Relaxed structures: R-3m Ba3V2O8(0001) on Fm-3m SrS(100)

3 cells of Ba3V2O8(0001) on 5 of SrS(100), with [1-210] along [001]; the film is strained by +4.8% and +0.8% in the plane and −1.6% along its normal. The learned potential PET-MAD placed the film on the substrate, for up to three pairs of terminations. DFT then relaxed up to 6 Å on each side of the interface, with the rest of the substrate held and the rest of the film rigid, and the same atoms of each slab alone.

The interface (27 Ba, 72 O, 30 S, 30 Sr and 18 V atoms), relaxed in r2SCAN+rVV10:
177
Lattice="4.2603 4.2603 0 -12.7808 8.5205 0 0 0 50.4" pbc="T T F"
S 0.004 0.003 6.824
S -4.257 4.264 6.824
S 0.004 4.264 6.824
S -8.517 8.524 6.824
S -4.257 8.524 6.824
Sr -2.126 2.133 6.87
Sr 2.134 2.133 6.87
Sr -6.387 6.393 6.87
Sr -2.126 6.393 6.87
Sr -6.387 10.653 6.87
Sr 0.005 0.004 9.811
S -2.127 2.134 9.827
S 2.133 2.134 9.827
Sr -4.255 4.264 9.811
Sr 0.005 4.264 9.811
S -6.387 6.395 9.827
S -2.127 6.395 9.827
Sr -8.516 8.524 9.811
Sr -4.255 8.524 9.811
S -6.387 10.655 9.827
S 0 0 12.833
Sr -2.13 2.13 12.833
Sr 2.13 2.13 12.833
S -4.26 4.26 12.833
S 0 4.26 12.833
Sr -6.39 6.39 12.833
Sr -2.13 6.39 12.833
S -8.521 8.521 12.833
S -4.26 8.521 12.833
Sr -6.39 10.651 12.833
Sr 0 0 15.846
S -2.13 2.13 15.846
S 2.13 2.13 15.846
Sr -4.26 4.26 15.846
Sr 0 4.26 15.846
S -6.39 6.39 15.846
S -2.13 6.39 15.846
Sr -8.521 8.521 15.846
Sr -4.26 8.521 15.846
S -6.39 10.651 15.846
Sr -2.231 2.042 18.825
S -0.096 4.169 18.83
S -8.416 8.608 18.819
Sr -6.298 10.749 18.775
Sr 2.147 2.15 18.879
S -4.306 4.176 18.92
Sr -6.298 6.393 18.901
Sr -2.206 6.35 18.884
S -12.76 8.536 18.878
S -4.223 8.579 18.869
Sr -0.334 4.018 21.709
Sr -8.202 8.806 21.701
S -6.16 10.903 21.694
S -2.324 1.82 21.778
S 2.174 2.179 21.905
S -2.334 6.215 21.858
S -6.26 6.529 21.91
Sr -12.679 8.553 21.941
Sr -4.156 8.744 21.873
Sr -4.399 3.86 22.244
Ba 1.661 4.429 24.522
Ba -4.082 6.371 24.553
Ba -9.678 7.568 24.562
O -4.45 9.161 24.641
O -3.135 3.774 24.669
O -7.781 9.533 24.709
O -8.391 12.291 24.67
O -0.496 2.706 24.754
O -5.989 4.238 24.768
O -0.856 5.346 25.19
V -1.593 3.829 25.444
O -6.766 6.81 25.361
O -10.311 10.357 25.366
V -7.213 5.188 25.492
V -8.673 10.768 25.475
Ba 0.486 1.27 26.973
O 1.886 4.704 26.959
O -3.986 5.952 26.959
Ba -0.462 7.293 26.962
O -9.575 7.416 26.968
Ba -6.218 8.703 27.042
O -1.754 3.458 27.114
O -3.137 8.974 27.126
O -8.188 10.887 27.111
V -3.902 6.091 28.645
V 1.773 4.672 28.65
V -9.585 7.512 28.655
O -0.905 0.851 29.177
O 1.314 3.11 29.182
O -4.366 4.53 29.182
O 0.62 5.787 29.212
O -2.325 6.532 29.177
O -5.06 7.207 29.212
O -8.005 7.952 29.177
O -10.741 8.627 29.212
O -5.786 10.21 29.182
Ba -1.536 3.729 29.777
Ba -7.216 5.149 29.777
Ba -8.636 10.829 29.777
Ba 0.814 1.356 31.341
Ba -0.606 7.036 31.341
Ba -6.287 8.456 31.341
O -2.036 1.977 31.939
O 2.921 3.557 31.904
O 0.185 4.232 31.939
O -2.76 4.978 31.904
O -5.495 5.652 31.939
O -8.44 6.398 31.904
O -3.456 7.657 31.939
O -9.137 9.077 31.939
O -6.915 11.332 31.939
V 1.765 4.671 32.495
V -3.915 6.091 32.495
V -9.595 7.511 32.495
O 0.798 1.39 33.906
O -0.622 7.07 33.906
O -6.303 8.49 33.906
Ba -1.542 3.728 34.05
Ba -7.223 5.148 34.05
Ba -8.643 10.829 34.05
O 1.793 4.636 34.194
O -3.888 6.056 34.194
O -9.568 7.476 34.194
V 0.828 1.359 35.606
V -0.592 7.04 35.606
V -6.273 8.46 35.606
O -0.327 2.474 36.196
O -3.272 3.218 36.161
O -1.053 5.477 36.166
O -6.733 6.897 36.166
O -1.747 8.154 36.196
O -12.413 8.317 36.166
O -4.691 8.899 36.161
O -7.427 9.574 36.196
O -10.372 10.319 36.161
Ba 1.778 4.676 36.761
Ba -3.902 6.096 36.761
Ba -9.583 7.516 36.761
Ba -1.553 3.722 38.325
Ba -7.233 5.142 38.325
Ba -8.653 10.823 38.325
O -0.762 0.918 38.923
O 1.278 2.924 38.923
O -4.403 4.344 38.923
O 0.554 5.924 38.888
O -2.182 6.599 38.923
O -5.127 7.344 38.888
O -7.862 8.019 38.923
O -10.807 8.764 38.888
O -5.823 10.024 38.923
V 0.821 1.358 39.458
V -0.599 7.038 39.458
V -6.28 8.458 39.458
O -1.626 3.891 40.86
O -7.306 5.311 40.86
O -8.726 10.992 40.86
Ba 1.788 4.593 41.095
Ba -3.892 6.013 41.095
Ba -9.573 7.433 41.095
O 0.863 1.364 41.16
O -0.557 7.045 41.16
O -6.237 8.465 41.16
V -1.562 3.728 42.556
V -7.242 5.148 42.556
V -8.662 10.829 42.556
O -1.709 2.085 43.024
O -3.129 7.765 43.024
O -8.81 9.185 43.024
O -0.074 4.357 43.129
O -5.754 5.777 43.129
O -7.174 11.458 43.129
O 2.809 3.188 43.206
O -2.871 4.608 43.206
O -8.552 6.028 43.206
Ba 0.846 1.351 43.594
Ba -0.575 7.031 43.594
Ba -6.255 8.451 43.594

The strained slab of R-3m Ba3V2O8(0001) alone (27 Ba, 72 O and 18 V atoms), relaxed in r2SCAN+rVV10:
117
Lattice="4.2603 4.2603 0 -12.7808 8.5205 0 0 0 33.6" pbc="T T F"
Ba 1.765 4.668 7.261
Ba -3.916 6.088 7.261
Ba -9.596 7.508 7.26
O -0.206 2.833 7.611
O -5.886 4.253 7.611
O -7.306 9.933 7.611
O -2.998 3.084 7.701
O -4.418 8.765 7.701
O -10.099 10.185 7.701
O -1.363 5.356 7.83
O -7.043 6.777 7.83
O -8.463 12.457 7.83
V -1.509 3.707 8.285
V -7.19 5.127 8.285
V -8.61 10.807 8.285
O 1.738 4.636 9.686
O -3.942 6.056 9.686
O -9.622 7.476 9.686
Ba 0.825 1.441 9.768
Ba -0.595 7.122 9.768
Ba -6.276 8.542 9.768
O -1.441 3.511 9.977
O -7.121 4.931 9.977
O -8.541 10.611 9.977
V 1.786 4.659 11.39
V -3.894 6.079 11.39
V -9.574 7.499 11.39
O -0.891 0.836 11.926
O 1.328 3.095 11.931
O -4.352 4.515 11.931
O -2.311 6.517 11.926
O -7.991 7.937 11.926
O -5.772 10.195 11.931
O 0.634 5.772 11.961
O -5.046 7.192 11.961
O -10.727 8.613 11.961
Ba -1.521 3.714 12.526
Ba -7.202 5.134 12.526
Ba -8.622 10.814 12.526
Ba 0.828 1.341 14.091
Ba -0.592 7.021 14.091
Ba -6.272 8.441 14.091
O -2.022 1.962 14.689
O 2.935 3.543 14.654
O 0.199 4.217 14.688
O -2.746 4.963 14.654
O -5.481 5.637 14.688
O -8.426 6.383 14.654
O -3.442 7.642 14.689
O -9.122 9.062 14.689
O -6.901 11.317 14.688
V 1.78 4.656 15.244
V -3.901 6.076 15.244
V -9.581 7.496 15.244
O 0.812 1.375 16.656
O -0.608 7.055 16.656
O -6.289 8.475 16.656
Ba -1.528 3.713 16.799
Ba -7.208 5.133 16.799
Ba -8.629 10.814 16.799
O 1.807 4.621 16.944
O -3.873 6.041 16.944
O -9.554 7.461 16.944
V 0.842 1.344 18.355
V -0.578 7.025 18.355
V -6.259 8.445 18.355
O -0.313 2.459 18.945
O -3.257 3.203 18.91
O -1.039 5.462 18.916
O -6.719 6.882 18.916
O -1.733 8.139 18.945
O -12.399 8.302 18.916
O -4.677 8.884 18.91
O -7.413 9.559 18.945
O -10.358 10.304 18.91
Ba 1.792 4.661 19.51
Ba -3.888 6.081 19.51
Ba -9.569 7.501 19.51
Ba -1.539 3.707 21.075
Ba -7.219 5.128 21.075
Ba -8.639 10.808 21.075
O 0.568 5.909 21.638
O -5.113 7.329 21.638
O -10.793 8.75 21.638
O -0.748 0.903 21.672
O 1.292 2.909 21.673
O -4.389 4.329 21.673
O -2.168 6.584 21.672
O -7.848 8.004 21.672
O -5.809 10.009 21.673
V 0.835 1.343 22.208
V -0.585 7.023 22.208
V -6.265 8.443 22.208
O -1.612 3.876 23.609
O -7.292 5.296 23.609
O -8.712 10.977 23.609
Ba 1.802 4.578 23.844
Ba -3.878 5.998 23.844
Ba -9.559 7.418 23.844
O 0.877 1.35 23.909
O -0.543 7.03 23.909
O -6.223 8.45 23.909
V -1.547 3.713 25.305
V -7.228 5.133 25.305
V -8.648 10.814 25.305
O -1.695 2.07 25.773
O -3.115 7.75 25.773
O -8.795 9.171 25.773
O -0.06 4.342 25.879
O -5.74 5.763 25.879
O -7.16 11.443 25.879
O 2.823 3.173 25.955
O -2.857 4.593 25.955
O -8.538 6.013 25.955
Ba 0.86 1.336 26.344
Ba -0.56 7.016 26.344
Ba -6.241 8.436 26.344
